Relaxed structures from a DFT study of CH3C(C)CHCCH3 adsorbed on Ru(0001)

They can include metastable forms and reference structures, such as a clean host or a free molecule. Learned potentials proposed many of the starting structures, and made any amorphous part.

A slab (C6H7Ru64), relaxed in rev-vdW-DF2 with the first 32 atoms held:
77
Lattice="10.8425 0 0 -5.4212 9.3898 0 0 0 22.5" pbc="T T F"
Ru 0 1.565 6
Ru 2.711 1.565 6
Ru 5.421 1.565 6
Ru 8.132 1.565 6
Ru -1.355 3.912 6
Ru 1.355 3.912 6
Ru 4.066 3.912 6
Ru 6.777 3.912 6
Ru -2.711 6.26 6
Ru 0 6.26 6
Ru 2.711 6.26 6
Ru 5.421 6.26 6
Ru -4.066 8.607 6
Ru -1.355 8.607 6
Ru 1.355 8.607 6
Ru 4.066 8.607 6
Ru 1.355 0.783 8.138
Ru 4.066 0.783 8.138
Ru 6.777 0.783 8.138
Ru 9.487 0.783 8.138
Ru 0 3.13 8.138
Ru 2.711 3.13 8.138
Ru 5.421 3.13 8.138
Ru 8.132 3.13 8.138
Ru -1.355 5.477 8.138
Ru 1.355 5.477 8.138
Ru 4.066 5.477 8.138
Ru 6.777 5.477 8.138
Ru -2.711 7.825 8.138
Ru 0 7.825 8.138
Ru 2.711 7.825 8.138
Ru 5.421 7.825 8.138
Ru 5.432 6.243 10.236
Ru 0.007 1.565 10.269
Ru 2.722 1.561 10.27
Ru 5.425 1.552 10.276
Ru 8.145 1.562 10.274
Ru -1.354 3.908 10.276
Ru 1.362 3.911 10.26
Ru 4.075 3.915 10.267
Ru 6.769 3.902 10.26
Ru 2.724 6.25 10.272
Ru -2.727 6.255 10.272
Ru 0.01 6.261 10.275
Ru -4.047 8.61 10.262
Ru -1.353 8.601 10.27
Ru 1.351 8.609 10.271
Ru 4.058 8.608 10.262
Ru 1.366 0.815 12.323
Ru 4.068 0.78 12.334
Ru 6.783 0.789 12.329
Ru 9.489 0.797 12.327
Ru 0.015 3.12 12.32
Ru 2.713 3.143 12.335
Ru 5.43 3.093 12.329
Ru 8.123 3.1 12.33
Ru 1.405 5.474 12.325
Ru 0.024 7.844 12.323
Ru 2.672 7.839 12.324
Ru 5.422 7.895 12.336
Ru -1.333 5.47 12.356
Ru 4 5.457 12.425
Ru 6.836 5.435 12.473
Ru -2.7 7.863 12.452
C 5.36 6.243 13.617
C -2.901 6.37 14.001
H -0.93 5.253 14.297
C 5.726 7.345 14.466
C -3.662 7.453 14.563
C -1.778 5.795 14.832
H 3.774 7.83 15.238
H -3.229 8.089 15.348
H -1.277 6.579 15.424
H -2.182 5.012 15.496
C 4.832 7.982 15.495
H 5.018 9.064 15.572
H 5.016 7.532 16.487

A slab (C6H7Ru64), relaxed in rev-vdW-DF2 with the first 32 atoms held:
77
Lattice="10.8425 0 0 -5.4212 9.3898 0 0 0 22.5" pbc="T T F"
Ru 0 1.565 6
Ru 2.711 1.565 6
Ru 5.421 1.565 6
Ru 8.132 1.565 6
Ru -1.355 3.912 6
Ru 1.355 3.912 6
Ru 4.066 3.912 6
Ru 6.777 3.912 6
Ru -2.711 6.26 6
Ru 0 6.26 6
Ru 2.711 6.26 6
Ru 5.421 6.26 6
Ru -4.066 8.607 6
Ru -1.355 8.607 6
Ru 1.355 8.607 6
Ru 4.066 8.607 6
Ru 1.355 0.783 8.138
Ru 4.066 0.783 8.138
Ru 6.777 0.783 8.138
Ru 9.487 0.783 8.138
Ru 0 3.13 8.138
Ru 2.711 3.13 8.138
Ru 5.421 3.13 8.138
Ru 8.132 3.13 8.138
Ru -1.355 5.477 8.138
Ru 1.355 5.477 8.138
Ru 4.066 5.477 8.138
Ru 6.777 5.477 8.138
Ru -2.711 7.825 8.138
Ru 0 7.825 8.138
Ru 2.711 7.825 8.138
Ru 5.421 7.825 8.138
Ru 2.717 1.546 10.228
Ru 2.719 6.266 10.243
Ru 0.001 1.552 10.267
Ru 5.409 1.557 10.278
Ru 8.142 1.566 10.271
Ru -1.36 3.905 10.261
Ru 1.348 3.925 10.264
Ru 4.085 3.924 10.251
Ru 6.793 3.907 10.272
Ru -2.713 6.247 10.285
Ru 0.022 6.253 10.28
Ru 5.431 6.255 10.271
Ru -4.047 8.604 10.276
Ru -1.355 8.609 10.282
Ru 1.36 8.598 10.274
Ru 4.07 8.605 10.275
Ru 6.743 0.786 12.336
Ru 9.489 0.769 12.337
Ru 5.469 3.148 12.327
Ru 8.11 3.095 12.332
Ru 2.731 3.177 12.293
Ru -1.366 5.479 12.346
Ru 4.066 5.488 12.321
Ru 6.744 5.47 12.331
Ru -2.72 7.786 12.329
Ru 2.699 7.813 12.332
Ru 5.431 7.821 12.34
Ru 0.003 7.864 12.336
Ru 1.267 0.728 12.394
Ru 4.106 0.759 12.443
Ru 0.023 3.129 12.419
Ru 1.342 5.455 12.431
C 2.642 1.561 13.598
C 0.504 4.498 14.089
C 2.369 2.739 14.378
H -1.369 5.755 14.351
C 0.935 3.192 14.48
C -0.587 5.145 14.906
H 0.323 2.664 15.233
H 4.34 2.925 15.254
C 3.305 3.241 15.451
H 3.272 4.34 15.508
H -1.148 4.411 15.509
H -0.141 5.906 15.571
H 3.001 2.841 16.436

A slab (C6H7Ru64), relaxed in rev-vdW-DF2 with the first 32 atoms held:
77
Lattice="10.8425 0 0 -5.4212 9.3898 0 0 0 22.5" pbc="T T F"
Ru 0 1.565 6
Ru 2.711 1.565 6
Ru 5.421 1.565 6
Ru 8.132 1.565 6
Ru -1.355 3.912 6
Ru 1.355 3.912 6
Ru 4.066 3.912 6
Ru 6.777 3.912 6
Ru -2.711 6.26 6
Ru 0 6.26 6
Ru 2.711 6.26 6
Ru 5.421 6.26 6
Ru -4.066 8.607 6
Ru -1.355 8.607 6
Ru 1.355 8.607 6
Ru 4.066 8.607 6
Ru 1.355 0.783 8.138
Ru 4.066 0.783 8.138
Ru 6.777 0.783 8.138
Ru 9.487 0.783 8.138
Ru 0 3.13 8.138
Ru 2.711 3.13 8.138
Ru 5.421 3.13 8.138
Ru 8.132 3.13 8.138
Ru -1.355 5.477 8.138
Ru 1.355 5.477 8.138
Ru 4.066 5.477 8.138
Ru 6.777 5.477 8.138
Ru -2.711 7.825 8.138
Ru 0 7.825 8.138
Ru 2.711 7.825 8.138
Ru 5.421 7.825 8.138
Ru 2.719 1.55 10.247
Ru -1.363 3.925 10.243
Ru 4.073 3.911 10.245
Ru -4.07 8.594 10.232
Ru 0.014 1.559 10.269
Ru 5.419 1.573 10.271
Ru 8.142 1.566 10.266
Ru 1.376 3.915 10.265
Ru 6.782 3.905 10.271
Ru -2.708 6.259 10.28
Ru 0.009 6.262 10.259
Ru 2.703 6.253 10.272
Ru 5.433 6.265 10.279
Ru -1.349 8.604 10.276
Ru 1.36 8.598 10.267
Ru 4.079 8.604 10.272
Ru 9.451 0.749 12.333
Ru 4.102 0.78 12.334
Ru 6.778 0.791 12.326
Ru -0.035 3.14 12.344
Ru 5.439 3.102 12.327
Ru 8.122 3.14 12.322
Ru -1.374 5.506 12.319
Ru 4.082 5.495 12.341
Ru 6.8 5.481 12.324
Ru -2.719 7.84 12.325
Ru 0.007 7.831 12.334
Ru 2.702 7.864 12.325
Ru 5.448 7.874 12.327
Ru 1.361 0.8 12.417
Ru 2.764 3.158 12.52
Ru 1.337 5.481 12.462
C 1.336 2.284 13.714
C 2.537 4.585 14.038
H 4.505 5.711 14.287
C 0.561 3.195 14.5
C 1.211 4.51 14.581
C 3.613 5.27 14.843
H -0.894 1.804 15.272
H 0.887 5.213 15.361
H 3.203 6.108 15.431
C -0.479 2.793 15.512
H -1.306 3.518 15.542
H 4.091 4.533 15.511
H -0.028 2.746 16.519

A slab (C6H7Ru64), relaxed in rev-vdW-DF2 with the first 32 atoms held:
77
Lattice="10.8425 0 0 -5.4212 9.3898 0 0 0 22.5" pbc="T T F"
Ru 0 1.565 6
Ru 2.711 1.565 6
Ru 5.421 1.565 6
Ru 8.132 1.565 6
Ru -1.355 3.912 6
Ru 1.355 3.912 6
Ru 4.066 3.912 6
Ru 6.777 3.912 6
Ru -2.711 6.26 6
Ru 0 6.26 6
Ru 2.711 6.26 6
Ru 5.421 6.26 6
Ru -4.066 8.607 6
Ru -1.355 8.607 6
Ru 1.355 8.607 6
Ru 4.066 8.607 6
Ru 1.355 0.783 8.138
Ru 4.066 0.783 8.138
Ru 6.777 0.783 8.138
Ru 9.487 0.783 8.138
Ru 0 3.13 8.138
Ru 2.711 3.13 8.138
Ru 5.421 3.13 8.138
Ru 8.132 3.13 8.138
Ru -1.355 5.477 8.138
Ru 1.355 5.477 8.138
Ru 4.066 5.477 8.138
Ru 6.777 5.477 8.138
Ru -2.711 7.825 8.138
Ru 0 7.825 8.138
Ru 2.711 7.825 8.138
Ru 5.421 7.825 8.138
Ru -2.712 6.258 10.249
Ru 5.427 1.548 10.254
Ru -0.009 1.559 10.273
Ru 2.719 1.563 10.267
Ru 8.137 1.556 10.254
Ru -1.342 3.922 10.263
Ru 1.37 3.908 10.27
Ru 4.063 3.908 10.255
Ru 6.776 3.918 10.268
Ru 5.442 6.246 10.285
Ru 0.008 6.261 10.272
Ru 2.708 6.254 10.282
Ru -4.059 8.602 10.269
Ru -1.349 8.604 10.269
Ru 1.372 8.606 10.27
Ru 4.061 8.612 10.28
Ru 1.329 0.784 12.331
Ru 4.079 0.786 12.332
Ru 2.706 3.106 12.325
Ru 0.058 3.157 12.324
Ru -1.323 5.514 12.322
Ru 1.332 5.472 12.329
Ru 4.043 5.49 12.329
Ru -2.716 7.816 12.329
Ru 0.013 7.843 12.338
Ru 2.708 7.79 12.335
Ru 5.428 7.847 12.333
Ru 6.689 0.744 12.407
Ru 9.539 0.734 12.415
Ru 5.396 3.149 12.377
Ru 8.194 3.215 12.393
Ru 6.732 5.455 12.425
C 8.066 1.533 13.593
C 6.084 4.095 14.051
C 8.244 2.604 14.535
C 7.428 3.792 14.526
H 4.258 5.189 14.64
C 5.163 4.717 15.082
H -0.692 1.82 15.204
H 7.854 4.576 15.176
C -1.421 2.59 15.486
H -0.912 3.566 15.512
H 5.679 5.495 15.674
H 4.793 3.938 15.774
H 9.059 2.368 16.505
